Relaxed point defects in CdTi4N3 (P63/mmc)

Each is one defect in a periodic cell, named by the atoms that it adds and removes. Nearby atoms may have rearranged, and its site needn't be the most stable one. Unless it was free, the lattice is the bulk crystal's, which may come from another functional.

One N vacancy (Cd18N53Ti72), relaxed in r2SCAN:
143
Lattice="-9.0448 0 0 4.5224 -7.833 0 0 0 23.9901" pbc="T T T"
N -3.018 -5.227 0
N 0 -5.222 -0.002
N 3.018 -5.227 0
N -4.522 -2.611 0.002
N -1.505 -2.606 0
N 1.505 -2.606 0
N -6.035 0 0
N -3.009 0 0
Ti -1.512 -6.095 1.234
Ti 1.512 -6.095 1.234
Ti -6.041 -3.488 1.228
Ti -3.004 -3.488 1.228
Ti 0 -3.476 1.234
Ti -4.522 -0.858 1.228
Ti -4.522 -6.024 1.265
Ti -7.478 -0.905 1.265
Ti -1.567 -0.905 1.265
N -3.012 -6.961 2.443
N 3.012 -6.961 2.443
N 0 -1.744 2.443
N 0 -6.96 2.46
N -1.505 -4.353 2.46
N 1.505 -4.353 2.46
N -4.522 -4.347 2.459
N -6.026 -1.743 2.459
N -3.019 -1.743 2.459
Ti 0 -5.222 3.542
Ti -4.522 -2.611 3.535
Ti 0 0 3.489
Ti -1.511 -7.824 3.552
Ti 1.511 -7.824 3.552
Ti -3.009 -5.23 3.552
Ti 3.009 -5.23 3.552
Ti -1.498 -2.613 3.552
Ti 1.498 -2.613 3.552
Cd -4.522 -6.097 5.988
Cd -1.503 -6.09 6
Cd 1.503 -6.09 6
Cd -6.03 -3.481 5.994
Cd -3.015 -3.481 5.994
Cd 0 -3.487 6
Cd -7.542 -0.868 5.988
Cd -4.522 -0.87 5.994
Cd -1.503 -0.868 5.988
Ti -6.029 -5.222 8.444
Ti -3.016 -5.222 8.444
Ti 0 -5.222 8.449
Ti -7.537 -2.61 8.444
Ti -1.508 -2.61 8.444
Ti -6.03 -0.001 8.444
Ti -3.015 -0.001 8.444
Ti 0 0 8.449
Ti -4.522 -2.611 8.451
N -3.015 -6.963 9.537
N 0 -6.963 9.537
N 3.015 -6.963 9.537
N -4.522 -4.352 9.538
N -1.508 -4.351 9.537
N 1.508 -4.351 9.537
N -6.03 -1.741 9.538
N -3.015 -1.741 9.538
N 0 -1.741 9.537
Ti -4.522 -6.092 10.755
Ti -1.508 -6.092 10.754
Ti 1.508 -6.092 10.754
Ti -6.03 -3.482 10.756
Ti -3.015 -3.482 10.756
Ti 0 -3.481 10.754
Ti -7.537 -0.871 10.755
Ti -4.522 -0.87 10.756
Ti -1.508 -0.871 10.755
N -3.015 -5.222 11.995
N 0 -5.222 11.995
N 3.015 -5.222 11.995
N -4.522 -2.611 11.996
N -1.507 -2.611 11.995
N 1.507 -2.611 11.995
N -6.03 0 11.995
N -3.015 0 11.995
N 0 0 11.995
Ti -3.014 -6.962 13.235
Ti 0 -6.963 13.234
Ti 3.014 -6.962 13.235
Ti -4.522 -4.352 13.236
Ti -1.508 -4.351 13.234
Ti 1.508 -4.351 13.234
Ti -6.03 -1.741 13.236
Ti -3.015 -1.741 13.236
Ti 0 -1.741 13.235
N -4.522 -6.092 14.453
N -1.507 -6.092 14.452
N 1.507 -6.092 14.452
N -6.031 -3.482 14.454
N -3.014 -3.482 14.454
N 0 -3.481 14.452
N -7.537 -0.87 14.453
N -4.522 -0.87 14.454
N -1.508 -0.87 14.453
Ti -1.508 -7.832 15.546
Ti 1.508 -7.832 15.546
Ti -3.014 -5.223 15.546
Ti 0 -5.222 15.539
Ti 3.014 -5.223 15.546
Ti -4.522 -2.611 15.542
Ti -1.507 -2.611 15.546
Ti 1.507 -2.611 15.546
Ti 0 0 15.541
Cd -3.019 -6.965 18.002
Cd 0 -6.963 17.996
Cd 3.019 -6.965 18.002
Cd -1.507 -4.352 17.996
Cd 1.507 -4.352 17.996
Cd -4.522 -4.346 17.991
Cd -6.025 -1.743 17.991
Cd -3.02 -1.743 17.991
Cd 0 -1.736 18.002
Ti -6.02 -5.22 20.438
Ti -3.025 -5.22 20.438
Ti -7.531 -2.603 20.438
Ti -4.522 -2.611 20.448
Ti -1.514 -2.603 20.438
Ti -6.033 -0.009 20.438
Ti -3.011 -0.009 20.438
Ti 0 -5.222 20.455
Ti 0 0 20.501
N -4.522 -6.089 21.547
N -1.504 -6.09 21.531
N 1.504 -6.09 21.531
N -6.027 -3.48 21.531
N -3.017 -3.48 21.531
N 0 -3.486 21.531
N -7.535 -0.872 21.547
N -4.522 -0.873 21.531
N -1.51 -0.872 21.547
Ti -2.956 -6.928 22.725
Ti 2.956 -6.928 22.725
Ti 0 -1.809 22.725
Ti 0 -6.975 22.762
Ti -4.522 -4.357 22.756
Ti -1.518 -4.345 22.762
Ti 1.518 -4.345 22.762
Ti -6.035 -1.738 22.756
Ti -3.01 -1.738 22.756
